Relaxed structures: Fm-3m Na2Se(111) on R-3m Ba3P2O8(0001)

4 cells of Na2Se(111) on 3 of Ba3P2O8(0001), with [1-10] along [10-10]; the film is strained by +1.4% and +1.4% in the plane and −0.7% along its normal. The learned potential PET-MAD placed the film on the substrate, for up to three pairs of terminations. DFT then relaxed up to 6 Å on each side of the interface, with the rest of the substrate held and the rest of the film rigid, and the same atoms of each slab alone.

The interface (27 Ba, 40 Na, 72 O, 18 P and 20 Se atoms), relaxed in r2SCAN+rVV10:
177
Lattice="0 9.6562 0 -8.3626 -4.8281 0 0 0 51.84" pbc="T T F"
Ba -5.574 -0.001 6.777
Ba -8.362 4.827 6.777
Ba -2.787 4.827 6.777
O -6.828 -2.487 7.211
O -2.795 0.162 7.204
O -7.106 2.331 7.212
O -4.04 2.342 7.211
O -1.531 2.331 7.212
O -5.583 4.99 7.204
O -0.008 4.99 7.204
O -4.319 7.159 7.212
O -1.253 7.17 7.211
P -5.577 -3.219 7.747
P -2.789 1.609 7.747
P -0.002 6.437 7.747
Ba -2.787 -1.606 9.248
Ba -5.574 3.222 9.248
Ba 0.001 3.222 9.248
O -5.574 -0.002 9.302
O -2.79 1.602 9.29
O -2.787 4.827 9.302
O -5.578 6.43 9.29
O -0.003 6.43 9.29
O 0.001 9.655 9.302
P -5.575 0 10.842
P 0 0 10.842
P -2.787 4.828 10.842
O -6.835 -0.727 11.364
O -4.315 -0.727 11.364
O -1.26 -0.727 11.364
O -5.575 1.455 11.364
O 0 1.455 11.364
O -7.103 4.101 11.364
O -4.047 4.101 11.364
O -1.528 4.101 11.364
O -2.788 6.283 11.364
Ba -5.575 -3.219 11.904
Ba -2.788 1.609 11.904
Ba 0 6.438 11.904
Ba -2.788 -1.609 13.63
Ba -5.575 3.219 13.63
Ba 0 3.219 13.63
O -7.103 -4.101 14.17
O -5.575 -1.455 14.17
O -6.835 0.727 14.17
O -4.315 0.727 14.17
O -1.26 0.727 14.17
O -2.788 3.373 14.17
O -4.047 5.556 14.17
O -1.528 5.556 14.17
O 0 8.201 14.17
P -5.575 0 14.7
P 0 0 14.7
P -2.788 4.828 14.7
O -5.575 0 16.234
O 0 0 16.234
O -2.788 4.828 16.234
Ba -5.575 -3.219 16.251
O -2.788 -1.609 16.267
Ba -2.788 1.609 16.251
O -5.575 3.219 16.267
O 0 3.219 16.267
Ba 0 6.438 16.251
P -2.788 -1.609 17.801
P -5.575 3.219 17.801
P 0 3.219 17.801
O -7.103 -2.337 18.331
O -4.047 -2.337 18.331
O -2.788 -0.155 18.331
O -6.835 2.491 18.331
O -4.315 2.491 18.331
O -1.26 2.491 18.331
O -5.575 4.673 18.331
O 0 4.673 18.331
O -1.528 7.319 18.331
Ba -5.575 0 18.871
Ba 0 0 18.871
Ba -2.788 4.828 18.871
Ba -5.575 -3.219 20.597
Ba -2.788 1.609 20.597
Ba 0 6.438 20.597
O -5.56 1.766 21.124
O -4.299 3.95 21.096
O -1.276 3.956 21.117
O -7.114 -0.871 21.179
O -4.044 -0.892 21.157
O -0.018 1.773 21.163
O -6.824 3.952 21.152
O -2.785 6.574 21.161
O -1.527 8.765 21.154
P -5.553 3.224 21.651
P -0.025 3.233 21.686
P -2.785 8.032 21.692
O -5.742 -3.164 23.191
Ba -5.538 0.028 23.227
Ba -0.017 0.007 23.229
O -8.178 1.746 23.214
O -5.483 3.231 23.187
O -0.096 3.259 23.222
Ba -2.802 4.769 23.232
O -2.782 8.021 23.23
O -2.805 1.478 23.308
P -5.657 -3.172 24.725
P -8.28 1.66 24.743
P -2.772 1.516 24.841
O -4.378 5.745 25.18
O -1.206 5.747 25.16
O -6.884 -3.91 25.315
O -5.625 -1.726 25.265
O -7.066 0.89 25.323
O -1.485 0.867 25.404
O -2.808 2.978 25.363
O -8.304 3.081 25.361
O -3.995 0.784 25.453
Ba -5.481 3.336 25.792
Ba -0.116 3.37 25.872
Ba -2.798 7.808 25.887
Na -8.256 4.814 26.843
Na -5.643 -0.101 26.864
Na -2.91 1.938 27.839
Se -5.723 -2.707 28.745
Se -5.641 2.014 28.77
Se -1.633 4.348 28.81
Se -1.714 -0.493 28.887
Na -8.315 1.868 29.473
Na -2.991 6.737 29.453
Na -4.605 4.373 29.674
Na -4.535 -0.306 29.843
Na -0.07 2.054 29.758
Na -5.801 -2.811 31.701
Na -1.542 -0.393 31.726
Na -5.767 2.029 31.714
Na -1.567 4.368 31.685
Se -4.366 -0.407 32.657
Se -0.185 2.007 32.657
Se -4.366 4.421 32.657
Se -0.185 6.835 32.657
Na -7.153 -0.408 33.61
Na -2.972 2.006 33.61
Na -7.153 4.42 33.61
Na -2.972 6.834 33.61
Na -4.364 -0.409 35.564
Na -0.183 2.005 35.564
Na -4.364 4.419 35.564
Na -0.183 6.833 35.564
Se -7.154 -0.407 36.517
Se -2.972 2.007 36.517
Se -7.154 4.421 36.517
Se -2.972 6.835 36.517
Na -5.76 -2.822 37.471
Na -1.578 -0.408 37.471
Na -5.76 2.006 37.471
Na -1.578 4.42 37.471
Na -7.152 -0.409 39.424
Na -2.971 2.005 39.424
Na -7.152 4.419 39.424
Na -2.971 6.833 39.424
Se -5.76 -2.821 40.378
Se -1.579 -0.407 40.378
Se -5.76 2.007 40.378
Se -1.579 4.421 40.378
Na -4.372 -0.411 41.333
Na -0.19 2.003 41.333
Na -4.372 4.417 41.333
Na -0.19 6.831 41.333
Na -5.75 -2.817 43.266
Na -1.568 -0.403 43.266
Na -5.75 2.011 43.266
Na -1.568 4.425 43.266
Se -4.362 -0.408 44.272
Se -0.18 2.006 44.272
Se -4.362 4.42 44.272
Se -0.18 6.834 44.272
Na -7.151 -0.407 45.107
Na -2.97 2.008 45.107
Na -7.151 4.422 45.107
Na -2.97 6.836 45.107

The strained slab of Fm-3m Na2Se(111) alone (40 Na and 20 Se atoms), relaxed in r2SCAN+rVV10:
60
Lattice="0 9.6562 0 -8.3626 -4.8281 0 0 0 30.24" pbc="T T F"
Na -7.146 -0.402 6.54
Na -2.966 2.013 6.539
Na -7.149 4.429 6.545
Na -2.968 6.843 6.545
Se -5.753 -2.813 7.37
Se -1.571 -0.401 7.37
Se -5.75 2.015 7.369
Se -1.57 4.429 7.367
Na -4.364 -0.4 8.364
Na -0.183 2.014 8.362
Na -4.36 4.429 8.362
Na -0.182 6.84 8.362
Na -5.753 -2.818 10.293
Na -1.573 -0.404 10.294
Na -5.753 2.011 10.294
Na -1.571 4.426 10.292
Se -4.358 -0.402 11.252
Se -0.177 2.012 11.252
Se -4.358 4.426 11.252
Se -0.177 6.84 11.252
Na -7.146 -0.403 12.205
Na -2.964 2.011 12.205
Na -7.146 4.425 12.205
Na -2.964 6.839 12.205
Na -4.357 -0.404 14.158
Na -0.175 2.01 14.158
Na -4.357 4.424 14.158
Na -0.175 6.838 14.158
Se -7.146 -0.402 15.112
Se -2.965 2.012 15.112
Se -7.146 4.426 15.112
Se -2.965 6.84 15.112
Na -5.752 -2.817 16.065
Na -1.571 -0.403 16.065
Na -5.752 2.011 16.065
Na -1.571 4.425 16.065
Na -7.144 -0.404 18.019
Na -2.963 2.01 18.019
Na -7.144 4.424 18.019
Na -2.963 6.838 18.019
Se -5.752 -2.816 18.972
Se -1.571 -0.402 18.972
Se -5.752 2.012 18.972
Se -1.571 4.426 18.972
Na -4.364 -0.406 19.927
Na -0.183 2.008 19.927
Na -4.364 4.422 19.927
Na -0.183 6.836 19.927
Na -5.742 -2.812 21.86
Na -1.561 -0.398 21.86
Na -5.742 2.016 21.86
Na -1.561 4.43 21.86
Se -4.354 -0.403 22.867
Se -0.173 2.011 22.867
Se -4.354 4.425 22.867
Se -0.173 6.839 22.867
Na -7.144 -0.402 23.701
Na -2.962 2.012 23.701
Na -7.144 4.426 23.701
Na -2.962 6.84 23.701
